Relaxed structures: amorphous SiO2/HfO2 with an oxide layer of 50% Dy and 50% Te

Each slab has the added oxide between SiO2 below and HfO2 above. Learned potentials melted, quenched and relaxed it. DFT then relaxed only its middle, for up to 12 steps.

A slab (Dy4Hf24O110Si24Te4), relaxed in r2SCAN:
166
Lattice="10.5 0 0 0 10.5 0 0 0 30" pbc="T T F"
O 8.393 4.509 5.298
O 8.244 7.063 5.288
O 7.973 9.884 5.373
O 0.347 5.81 5.509
O 7.394 2.097 5.64
O 5.726 4.216 5.773
O 3.001 4.612 5.802
Si 9.213 5.822 5.824
O 9.852 1.128 5.976
Si 8.248 0.815 6.149
Si 7.237 3.66 6.077
Si 8.273 8.459 6.13
O 0.649 3.451 6.22
Si 1.443 4.853 6.313
O 4.195 2.248 6.409
Si 4.308 3.884 6.496
O 9.821 8.393 6.566
Si 0.405 1.994 6.856
O 1.873 1.411 7.107
O 1.326 9.439 7.376
Si 3.43 1.327 7.497
O 9.158 5.789 7.451
O 7.431 8.527 7.545
O 3.8 10.243 7.601
O 7.784 0.582 7.703
O 7.485 3.846 7.69
O 1.698 5.361 7.843
Si 0.031 8.687 7.969
O 4.382 4.26 8.1
O 3.086 7.684 8.164
Si 2.68 9.255 8.224
O 10.147 2.132 8.252
Si 8.338 4.94 8.547
Si 7.905 9.722 8.583
Si 1.965 6.646 8.782
O 0.535 7.417 8.839
O 9.495 9.501 8.913
O 3.798 1.893 8.969
O 7.403 6.005 9.317
Si 4.235 3.367 9.478
O 9.342 4.179 9.572
Si 9.914 2.659 9.731
O 2.321 9.638 9.767
O 7.017 9.714 9.916
O 2.568 6.18 10.185
O 5.572 3.506 10.347
O 8.751 1.791 10.427
O 0.811 2.285 10.467
O 2.991 3.637 10.707
Si 7.047 6.453 10.818
O 5.497 6.998 10.889
O 3.035 0.998 11.415
Si 2.19 5.149 11.358
O 7.956 7.713 11.351
Si 7.342 9.238 11.447
Si 2.496 9.91 11.365
Si 2.063 2.304 11.469
O 0.705 4.818 11.603
O 7.26 5.091 11.695
Si 6.294 3.778 11.802
O 3.545 8.741 11.864
Si 8.383 1.509 11.976
Si 4.917 7.938 12.121
O 8.196 10.401 12.139
O 7.052 2.429 12.264
O 6.001 9.128 12.339
O 1.232 9.918 12.332
O 3.019 5.521 12.665
O 5.192 4.18 12.884
O 9.557 1.894 12.977
O 1.681 2.566 13.011
O 4.967 6.931 13.4
Si 4.355 5.408 13.567
Te 10.402 3.879 13.806
Dy 0.616 0.625 14.038
O 1.159 5.038 14.837
O 9.264 10.423 15.025
O 8.846 4.359 15.112
O 4.244 5.021 15.084
O 0.166 2.584 15.208
O 2.547 0.367 15.329
Te 4.412 0.673 15.254
Te 0.565 6.828 15.364
O 2.318 7.154 15.871
O 4.604 9.491 16.119
Dy 7.764 5.897 16.442
O 7.3 8.036 16.391
Hf 9.007 2.795 16.541
O 0.335 8.925 16.473
O 4.689 1.814 16.682
O 7.681 1.315 16.772
Te 9.204 10.008 16.813
O 10.228 6.059 16.88
Dy 3.495 5.221 17.014
O 7.261 3.767 17.138
Dy 2.447 9.16 17.058
O 10.268 1.072 17.372
O 5.37 6.413 17.539
Hf 5.803 8.531 17.587
Hf 6.275 2.16 18.154
O 9.933 3.525 18.262
O 2.31 0.392 18.376
O 4.747 3.892 18.407
O 2.338 6.487 18.438
O 5.84 0.031 18.48
O 7.906 5.972 18.585
O 2.039 3.785 18.669
O 3.889 8.599 18.663
Hf 1.038 1.957 18.846
Hf 0.525 5.645 18.934
O 10.275 7.435 19.148
Hf 6.069 5.359 19.186
O 6.931 8.317 19.231
O 7.765 1.424 19.515
O 6.884 3.663 19.692
Hf 8.805 3.268 20.044
Hf 8.545 7.258 20.028
Hf 3.577 3.45 20.091
Hf 3.511 10.49 20.059
Hf 3.048 7.331 20.207
Hf 6.945 10.199 20.186
O 4.916 1.885 20.314
O 2.417 1.828 20.372
O 4.5 5.615 20.439
O 10.364 1.97 20.453
O 9.677 5.161 20.47
O 2.208 9.092 20.637
O 8.772 9.277 20.561
O 1.577 6.04 20.802
O 5.112 9.299 20.87
O 7.022 6.399 21.45
O 9.371 7.333 21.933
O 8.749 3.237 22.028
O 3.654 3.76 22.122
O 6.285 0.378 22.232
O 6.182 3.825 22.241
O 3.722 7.229 22.247
Hf 10.079 9.29 22.197
O 3.672 0.38 22.282
O 8.992 0.482 22.26
Hf 0.231 5.849 22.448
O 0.9 3.852 22.465
Hf 5.162 2.106 22.618
Hf 5.268 5.64 22.648
Hf 10.33 2.05 22.725
O 0.972 0.194 22.79
O 0.994 7.797 22.995
Hf 5.069 9.319 22.961
Hf 7.843 7.061 23.32
O 5.867 7.588 23.45
Hf 7.754 3.753 23.643
O 9.147 5.485 23.656
Hf 7.622 0.44 23.796
Hf 2.448 3.855 23.768
O 8.582 8.961 23.759
Hf 2.547 0.576 23.929
Hf 2.688 7.202 23.905
O 6.516 2.192 24.126
O 6.717 5.427 24.145
O 3.795 2.176 24.158
O 3.873 5.468 24.167
O 1.418 5.611 24.209
O 8.991 2.109 24.278
O 1.317 2.185 24.33
O 3.249 9.157 24.353
O 6.006 9.996 24.536

A slab (Dy4Hf24O110Si24Te4), relaxed in r2SCAN:
166
Lattice="10.5 0 0 0 10.5 0 0 0 30" pbc="T T F"
O 4.413 2.258 5.46
O 3.94 5.146 5.51
O 2.058 3.404 5.649
O 4.41 7.723 5.764
O 2.868 0.084 5.921
O 1.858 6.798 5.919
O 5.436 10.142 5.851
Si 3.628 3.621 5.994
O 9.622 7.086 5.968
O 7.02 7.79 6.126
Si 4.308 0.776 6.209
O 0.536 1.276 6.157
Si 3.434 6.524 6.246
O 0.703 9.109 6.338
Si 5.616 8.594 6.415
O 10.113 3.799 6.489
Si 0.883 2.815 6.578
O 7.891 5.193 6.599
Si 0.564 7.515 6.596
Si 8.194 6.815 6.72
Si 1.424 10.497 6.657
O 8.135 2.381 7.311
Si 8.693 3.921 7.263
O 3.928 3.719 7.583
O 4.317 1.161 7.8
O 3.536 6.479 7.856
O 5.439 8.671 8.032
O 1.507 2.741 8.094
O 0.491 7.145 8.192
O 1.609 0.13 8.279
O 6.822 0.281 8.328
O 8.406 7.182 8.3
Si 4.563 2.6 8.537
Si 7.302 1.797 8.595
O 6.127 2.892 8.635
O 8.848 4.271 8.823
Si 1.221 1.483 9.081
Si 9.74 7.282 9.239
Si 6.03 9.64 9.182
O 10.133 0.925 9.39
Si 3.541 6.556 9.463
O 2.518 7.746 9.805
O 10.366 8.652 9.936
O 4.109 2.635 10.048
O 5.077 6.765 9.989
O 7.912 1.647 10.094
O 7.652 9.528 10.053
Si 8.849 0.268 10.252
O 4.898 9.835 10.336
Si 8.691 4.727 10.368
O 2.999 5.301 10.367
O 9.585 6.182 10.395
O 1.746 1.874 10.538
O 7.128 5.108 10.579
Si 1.362 8.493 10.661
O 2.213 9.82 11.055
Si 6.019 6.13 11.174
Si 3.134 2.242 11.254
O 9.483 3.957 11.492
Si 3.781 9.954 11.566
O 9.422 0.108 11.762
Si 3.38 5.047 11.959
O 6.719 7.342 11.962
O 0.936 7.719 11.995
O 3.793 1.014 12.057
O 4.993 5.266 12.121
O 2.994 3.484 12.254
Dy 0.034 5.666 12.505
O 3.924 8.979 12.847
O 2.518 5.9 12.985
O 8.595 6.043 13.217
Te 7.104 1.688 13.309
Si 7.678 7.323 13.324
O 8.607 8.687 13.344
Si 9.499 10.01 13.268
O 6.101 0.171 13.525
Dy 2.088 8.048 13.845
O 0.48 9.893 13.949
O 8.71 0.761 14.101
O 0.429 6.701 14.452
O 6.641 7.431 14.555
Dy 5.316 9.011 14.798
O 6.864 2.462 14.957
O 3.864 7.202 15.386
O 2.387 9.431 15.821
Te 1.204 0.397 15.911
Te 4.598 5.551 15.876
Dy 7.905 0.985 16.314
Te 0.597 6.332 16.287
O 10.097 4.741 16.421
O 6.394 9.948 16.44
O 3.05 4.7 16.483
O 9.98 10.408 16.541
O 9.763 7.531 16.786
O 5.196 5.651 17.741
O 1.667 0.424 17.842
O 8.026 2.672 17.914
O 1.059 2.908 18.11
O 4.561 8.158 18.105
O 7.834 8.053 18.218
Hf 9.629 9 18.215
O 8.092 0.03 18.288
O 4.549 0.206 18.29
O 4.626 3.083 18.251
O 8.072 5.234 18.305
Hf 9.856 4.151 18.441
O 1.105 5.441 18.439
O 1.137 8.384 18.372
Hf 2.729 3.99 18.465
Hf 2.935 9.326 18.544
Hf 6.251 9.343 18.467
Hf 6.459 3.98 18.55
Hf 1.073 1.433 19.645
Hf 8.172 1.401 19.742
Hf 4.611 1.539 19.735
Hf 4.628 6.731 19.675
Hf 8.004 6.681 19.724
Hf 1.064 6.881 19.815
O 2.8 2.536 19.935
O 9.816 2.591 19.857
O 9.735 7.8 19.898
O 9.981 0.033 20.009
O 6.451 2.571 19.979
O 3.085 5.244 20.035
O 2.92 7.821 20.015
O 6.259 5.253 20.137
O 6.254 7.827 20.051
O 2.759 0.017 20.173
O 6.348 0.06 20.161
O 9.822 5.3 20.183
O 1.106 1.17 21.819
O 4.607 1.168 21.817
O 8.108 1.168 21.817
O 1.106 6.421 21.827
O 4.606 6.419 21.822
O 8.111 6.417 21.825
O 1.109 3.895 22.019
O 4.607 3.894 22.018
O 8.11 3.892 22.017
O 1.109 9.143 22.016
O 4.609 9.142 22.014
O 8.113 9.141 22.017
Hf 2.858 5.009 22.31
Hf 6.36 5.006 22.308
Hf 9.859 5.008 22.311
Hf 2.859 10.257 22.302
Hf 6.361 10.255 22.301
Hf 9.86 10.257 22.304
Hf 1.108 2.421 23.405
Hf 4.608 2.418 23.403
Hf 8.109 2.418 23.403
Hf 1.109 7.673 23.409
Hf 4.609 7.671 23.406
Hf 8.111 7.671 23.408
O 2.861 1.126 23.773
O 6.359 1.127 23.771
O 9.856 1.125 23.776
O 2.857 3.567 23.833
O 6.359 3.567 23.831
O 9.859 3.566 23.833
O 2.864 6.377 23.782
O 6.356 6.378 23.776
O 9.857 6.375 23.785
O 2.858 8.819 23.829
O 6.361 8.819 23.828
O 9.861 8.818 23.832

A slab (Dy4Hf24O110Si24Te4), relaxed in r2SCAN:
166
Lattice="10.5 0 0 0 10.5 0 0 0 30" pbc="T T F"
O 0.461 9.756 5.33
O 0.655 1.933 5.436
O 9.621 7.134 5.526
O 3.019 0.403 5.763
O 9.746 4.379 5.83
Si 1.363 0.512 5.94
Si 9.87 8.713 6.024
O 8.379 9.39 6.014
Si 10.28 2.947 6.421
O 5.738 10.232 6.443
Si 9.252 5.818 6.473
Si 4.124 10.233 6.821
O 7.651 5.815 6.879
O 3.642 8.702 6.881
O 8.962 2.128 6.959
O 4.944 6.432 6.957
Si 7.14 9.61 7.071
O 2.16 6.698 7.42
O 0.056 8.493 7.477
O 1.25 0.537 7.556
Si 3.674 7.267 7.592
O 0.745 3.134 7.736
Si 6.43 6.566 7.671
O 6.796 8.162 7.734
O 10.139 5.967 7.83
Si 0.728 7.141 8.072
O 7.773 0.113 8.184
O 4.055 0.388 8.314
Si 8.644 1.46 8.411
Si 0.999 1.764 8.593
O 10.067 1.29 9.214
O 6.143 5.999 9.193
O 3.961 7.389 9.187
O 7.893 2.435 9.54
O 2.284 1.885 9.554
Si 3.269 0.578 9.692
O 0.746 7.337 9.664
Si 5.162 6.882 10.146
O 2.303 9.857 10.154
O 6.151 8.034 10.736
O 4.445 0.745 10.755
Si 7.558 2.304 11.131
Si 0.006 7.345 11.098
O 8.871 7.549 11.067
O 4.565 5.966 11.337
O 7.217 0.712 11.454
O 5.97 2.695 11.467
Si 1.688 9.834 11.674
Si 5.626 1.077 11.771
O 0.406 5.943 11.783
Si 7.396 7.725 11.751
O 1.009 0.79 11.941
O 0.605 8.647 11.87
O 8.427 3.081 12.275
O 7.057 6.24 12.427
O 1.251 3.444 12.487
Te 5.598 5.058 12.735
O 2.931 9.636 12.682
O 7.284 8.832 12.895
Si 0.775 4.924 12.991
Si 1.392 1.92 13.07
O 5.194 0.535 13.211
O 2.946 1.649 13.484
Si 3.659 0.182 13.721
Si 8.589 3.72 13.826
O 9.868 4.724 13.787
O 1.987 5.633 13.812
O 4.73 6.077 14.088
O 0.484 1.649 14.339
O 7.195 4.519 14.3
Te 8.507 9.601 14.259
Si 3.248 5.662 14.856
O 8.568 7.886 14.963
O 8.732 2.696 15.052
O 3.583 10.072 15.159
O 3.473 4.093 15.26
O 7.095 10.268 15.349
Dy 6.962 6.442 15.748
O 9.91 10.065 15.921
O 3.153 6.695 16.015
Hf 10.434 1.639 16.252
O 5.824 8.19 16.469
O 1.146 3.396 16.576
Te 2.956 2.999 16.767
Dy 7.427 3.449 16.794
Dy 3.485 8.708 16.792
Si 6.488 9.645 16.767
O 5.653 5.019 16.871
O 8.37 5.409 17.038
O 1.333 8.182 17.119
Te 10.027 8.501 17.162
O 5.249 0.043 17.303
O 1.465 0.846 17.259
O 8.763 1.772 17.417
O 7.621 9.612 17.921
O 3.214 4.288 18.183
Hf 5.162 5.5 18.726
O 10.246 9.688 18.702
O 6.992 4.163 18.879
O 10.224 4.426 18.939
Dy 1.52 5.752 18.918
O 3.592 6.908 18.874
O 3.258 9.632 18.927
O 3.295 1.744 19.048
O 6.762 6.8 18.991
O 10.116 7.066 18.954
Hf 8.563 0.593 19.147
O 6.688 1.53 19.083
Hf 8.566 5.547 19.192
Hf 1.576 0.461 19.265
Hf 4.912 0.497 19.26
O 10.365 1.608 19.343
O 4.958 4.205 20.329
O 5.306 9.421 20.384
Hf 3.339 8.166 20.473
Hf 10.244 8.338 20.548
O 8.446 9.417 20.5
Hf 6.808 3.002 20.553
Hf 3.28 3.079 20.601
Hf 10.341 3.18 20.558
O 1.668 4.233 20.554
Hf 6.822 8.085 20.566
O 1.448 9.443 20.654
O 8.534 4.203 20.812
O 1.613 6.955 20.859
O 1.673 1.685 21.03
O 5.021 1.701 21.026
O 8.45 1.673 20.967
O 8.565 6.88 20.989
O 5.046 6.979 21.055
O 10.312 8.084 22.65
O 3.307 2.832 22.654
O 6.809 2.833 22.654
O 10.31 2.831 22.656
O 3.31 8.082 22.652
O 6.812 8.084 22.651
O 3.309 0.305 22.847
O 6.811 0.307 22.848
O 3.31 5.556 22.849
O 6.808 5.555 22.849
O 10.309 0.304 22.85
O 10.307 5.556 22.851
Hf 1.559 1.419 23.138
Hf 5.06 1.42 23.136
Hf 8.561 1.421 23.139
Hf 1.558 6.669 23.134
Hf 5.059 6.671 23.135
Hf 8.557 6.669 23.136
Hf 3.309 4.083 24.238
Hf 6.807 4.083 24.238
Hf 10.308 4.083 24.24
Hf 3.309 9.334 24.236
Hf 6.81 9.334 24.236
Hf 10.309 9.331 24.237
O 1.559 2.788 24.611
O 5.058 2.787 24.608
O 8.56 2.789 24.611
O 1.558 8.038 24.605
O 5.061 8.039 24.606
O 8.559 8.038 24.607
O 1.559 5.229 24.661
O 5.059 5.229 24.663
O 8.555 5.229 24.665
O 1.56 10.479 24.664
O 5.059 10.479 24.66
O 8.559 10.48 24.665

A slab (Dy4Hf24O110Si24Te4), relaxed in r2SCAN:
166
Lattice="10.5 0 0 0 10.5 0 0 0 30" pbc="T T F"
O 3.448 8.718 5.357
O 0.634 7.739 5.512
O 6.03 9.548 5.487
O 8.596 8.468 5.846
O 4.009 0.845 5.954
O 7.993 0.663 6.119
Si 2.166 7.961 6.083
Si 4.506 9.771 6.069
O 9.42 3.087 6.237
O 9.349 5.873 6.329
O 2.666 6.396 6.309
Si 7.485 9.611 6.26
O 3.148 3.468 6.421
Si 9.773 7.464 6.402
O 10.472 0.589 6.503
Si 9.185 1.55 6.797
Si 3.411 1.947 7.016
Si 9.834 4.478 7.042
Si 2.521 4.906 7.017
O 0.948 4.583 7.191
O 1.863 9.152 7.198
Si 1.078 0.036 7.559
O 2.069 1.305 7.674
O 4.611 9.432 7.666
O 7.209 9.273 7.823
O 10.144 7.732 7.978
O 4.399 2.02 8.314
O 8.902 1.745 8.397
O 3.348 5.159 8.375
O 9.188 4.302 8.531
Si 5.838 8.989 8.621
O 0.243 10.16 8.899
O 5.655 7.423 9.009
Si 10.117 8.706 9.271
Si 9.181 2.98 9.453
O 6.496 5.065 9.906
Si 4.213 2.119 9.975
Si 3.111 4.928 9.953
O 8.72 9.052 10.008
O 5.893 9.684 10.077
Si 5.643 6.396 10.232
O 0.058 3.105 10.326
O 3.213 3.356 10.267
O 1.621 5.291 10.409
O 0.496 7.949 10.415
O 5.629 2.557 10.578
O 8.061 3.032 10.577
O 4.165 5.91 10.684
O 3.639 0.876 10.878
Si 6.654 3.754 10.921
Si 0.55 4.374 11.234
O 6.251 7.348 11.445
O 9.948 5.613 11.472
Si 5.974 8.987 11.559
Si 10.471 7.144 11.729
Te 8.997 9.81 11.875
O 9.038 7.829 12.194
O 4.569 9.283 12.249
Si 3.597 0.093 12.331
O 6.597 4.367 12.377
O 7.17 9.763 12.363
O 2.128 9.978 12.632
O 1.067 3.928 12.665
O 1.053 7.489 12.894
Dy 7.628 6.052 13.164
O 10.185 9.701 13.481
O 4.11 1.024 13.561
Si 1.18 9.029 13.578
O 9.635 5.369 14.146
O 6.677 7.731 14.075
O 3.118 5.171 14.429
Hf 1.255 4.71 14.506
Si 4.822 0.841 15.04
O 1.664 8.911 15.084
O 5.279 9.79 15.163
O 7.349 5.11 15.256
O 6.032 1.842 15.351
Te 4.637 5.937 15.387
Si 6.399 8.615 15.384
O 1.482 3.09 15.633
O 7.795 9.387 15.759
Te 9.076 5.901 15.914
O 0.749 6.098 15.897
O 3.676 1.109 16.231
O 3.421 7.022 16.336
O 5.896 7.588 16.532
Dy 6.89 3.322 16.576
O 4.858 4.504 16.633
O 9.265 4.25 16.808
Hf 1.625 7.817 16.798
Si 8.942 9.647 16.833
O 9.579 0.614 16.878
Te 1.837 1.775 16.869
O 10.029 8.418 16.908
O 2.7 9.06 18.111
O 2.921 2.692 18.173
O 8.345 9.52 18.402
O 0.433 2.531 18.487
O 8.288 2.607 18.543
O 5.695 2.672 18.476
O 0.83 6.718 18.481
Dy 4.595 7.711 18.468
Dy 4.442 0.818 18.603
O 3.259 5.926 18.63
O 5.684 9.629 18.582
O 5.918 5.827 18.685
O 8.719 6.097 18.742
Hf 9.514 4.232 18.945
Hf 4.455 4.387 18.893
Hf 9.587 0.892 18.993
Hf 9.72 7.906 19.078
O 0.29 9.716 19.051
O 2.799 0.775 20.038
Hf 1.938 6.114 20.148
Hf 6.927 2.549 20.191
Hf 1.75 2.571 20.175
Hf 7.126 6.128 20.22
Hf 1.922 9.423 20.165
Hf 6.904 9.555 20.156
O 8.094 0.781 20.328
O 2.969 4.178 20.361
O 8.149 4.271 20.419
O 0.414 4.396 20.436
O 3.026 7.804 20.406
O 8.207 7.932 20.422
O 5.595 0.892 20.588
O 5.613 4.243 20.635
O 5.728 7.8 20.568
O 0.26 1.169 20.669
O 0.452 7.774 20.694
O 1.53 2.607 22.286
O 6.779 2.596 22.287
O 1.532 6.095 22.28
O 6.781 6.099 22.284
O 1.532 9.598 22.285
O 6.782 9.593 22.286
O 4.254 2.596 22.479
O 9.502 2.601 22.477
O 4.256 6.096 22.477
O 9.505 6.099 22.474
O 4.256 9.595 22.477
O 9.507 9.601 22.479
Hf 5.371 0.846 22.77
Hf 0.12 0.852 22.769
Hf 0.123 4.35 22.767
Hf 5.371 4.347 22.769
Hf 0.123 7.847 22.765
Hf 5.374 7.845 22.77
Hf 2.786 2.598 23.868
Hf 8.036 2.598 23.87
Hf 2.787 6.095 23.865
Hf 8.039 6.096 23.867
Hf 2.787 9.595 23.867
Hf 8.037 9.596 23.868
O 6.743 0.847 24.24
O 1.493 0.853 24.239
O 1.494 4.353 24.242
O 6.746 4.35 24.24
O 1.495 7.847 24.236
O 6.746 7.848 24.243
O 3.933 0.844 24.292
O 9.184 0.849 24.295
O 3.936 4.346 24.293
O 9.187 4.348 24.293
O 3.936 7.845 24.293
O 9.187 7.846 24.289

A slab (Dy4Hf24O110Si24Te4), relaxed in r2SCAN:
166
Lattice="10.5 0 0 0 10.5 0 0 0 30" pbc="T T F"
O 0.962 0.732 5.511
O 6.463 9.793 5.458
O 8.982 10.395 5.518
O 3.79 0.089 5.739
O 8.366 7.775 5.696
O 9.45 2.54 5.759
O 7.145 3.904 5.838
Si 7.912 9.303 6.037
Si 9.97 1.032 6.119
O 9.337 5.275 6.068
O 4.889 5.607 6.142
O 4.597 8.189 6.186
Si 5.062 9.721 6.296
Si 2.286 0.317 6.375
O 4.737 3.018 6.382
Si 8.681 3.822 6.406
Si 5.747 4.28 6.573
Si 9.066 6.73 6.75
Si 4.341 6.861 7.047
O 0.046 7.358 7.08
O 1.889 9.407 7.087
O 2.49 1.681 7.249
O 2.732 6.909 7.392
Si 3.699 2.698 7.571
Si 1.471 7.931 7.644
O 9.979 0.842 7.735
O 7.829 9.237 7.67
O 5.452 10.163 7.835
O 8.748 3.639 8.026
O 8.011 6.479 8.01
O 3.157 4.156 8.112
O 6.177 4.528 8.124
O 5.326 6.929 8.356
Si 6.609 5.971 8.731
Si 6.807 9.943 8.725
O 4.516 2.015 8.79
O 0.675 4.201 8.75
O 7.686 0.726 9.226
Si 9.328 0.816 9.222
O 1.24 8.16 9.219
Si 9.735 3.719 9.295
Si 2.155 4.211 9.374
O 9.72 2.223 9.953
O 6.5 9.004 9.976
O 9.899 10.011 10.015
O 2.461 2.865 10.222
O 2.333 5.52 10.311
O 6.778 5.838 10.305
Si 3.993 2.243 10.371
O 9.336 4.862 10.362
Si 0.36 8.761 10.419
O 9.953 7.513 10.976
O 4.069 8.727 11.028
O 4.863 3.453 11.094
Si 5.64 8.843 11.317
O 3.98 1.053 11.414
Si 9.705 5.975 11.483
O 1.415 9.324 11.514
Si 2.126 5.707 11.918
Si 6.823 6.105 11.885
O 6.232 7.582 12.117
Si 2.822 8.736 12.109
O 0.542 5.462 12.256
O 6.048 10.066 12.342
O 8.361 6.02 12.413
O 2.494 7.178 12.407
Si 4.638 4.08 12.579
O 3.137 4.72 12.68
O 5.854 5.156 12.747
O 3.306 9.436 13.445
Te 7.629 10.317 13.498
Dy 4.36 0.852 13.57
O 4.679 3.09 13.838
O 7.724 8.75 14.427
O 6.48 0.834 14.514
Te 5.095 7.679 15.078
Te 0.005 8.689 15.229
O 3.091 1.462 15.317
O 3.771 6.41 15.419
O 0.04 6.872 15.651
O 1.682 4.262 15.891
O 6.768 4.379 15.947
Dy 3.844 3.47 15.99
O 1.661 9.198 16.041
O 4.513 9.175 16.077
Te 7.495 2.735 16.429
O 9.509 4.222 16.385
O 0.443 1.934 16.695
Si 0.469 3.602 16.714
Dy 8.157 6.029 16.737
O 6.1 7.267 16.666
O 9.552 9.175 16.716
Hf 2.167 0.585 16.797
Dy 2.046 6.369 16.788
O 5.702 2.187 16.957
O 3.366 4.83 17.814
O 3.068 2.26 17.858
Hf 4.931 8.786 18.077
O 8.133 2.837 18.262
O 3.525 10.368 18.299
O 0.752 3.777 18.369
O 3.538 7.317 18.361
O 8.746 7.262 18.421
O 0.915 0.116 18.454
O 6.99 5.299 18.487
O 0.941 7.216 18.535
O 8.974 0.154 18.656
Hf 4.95 1.556 18.806
Hf 10.013 8.792 18.778
O 6.112 10.284 18.772
Hf 10.154 1.831 18.869
Hf 4.934 5.656 18.971
O 4.975 3.591 19.237
O 5.875 7.574 19.352
Hf 2.616 3.487 19.486
Hf 2.204 0.089 20.09
Hf 7.627 0.233 20.085
O 1.19 1.978 20.125
Hf 7.155 3.774 20.087
Hf 7.609 6.819 20.058
Hf 2.263 7.371 20.054
O 6.38 1.822 20.232
O 3.197 5.428 20.346
O 3.615 1.695 20.417
O 0.92 8.954 20.36
O 8.915 1.874 20.523
O 8.716 5.176 20.536
O 8.586 8.803 20.452
O 3.514 8.919 20.494
O 6.049 5.379 20.711
O 2.354 0.089 22.174
O 7.607 0.095 22.16
O 2.354 3.578 22.181
O 7.607 3.591 22.16
O 2.357 7.077 22.174
O 7.609 7.088 22.158
O 4.877 0.091 22.358
O 10.132 0.091 22.37
O 4.879 3.589 22.364
O 10.132 3.589 22.373
O 4.881 7.087 22.354
O 10.135 7.091 22.365
Hf 9.018 5.341 22.648
Hf 9.019 8.841 22.649
Hf 3.76 1.839 22.66
Hf 9.016 1.841 22.652
Hf 3.762 5.337 22.659
Hf 3.764 8.837 22.651
Hf 6.348 0.091 23.743
Hf 6.351 3.591 23.745
Hf 6.35 7.09 23.74
Hf 1.099 0.087 23.761
Hf 1.097 3.586 23.765
Hf 1.099 7.086 23.759
O 2.39 1.831 24.138
O 7.638 1.844 24.117
O 2.39 5.335 24.133
O 7.639 5.345 24.112
O 2.391 8.832 24.122
O 7.638 8.841 24.11
O 5.199 1.84 24.18
O 10.447 1.838 24.189
O 5.199 5.344 24.18
O 10.447 5.341 24.185
O 5.199 8.841 24.173
O 10.448 8.838 24.187
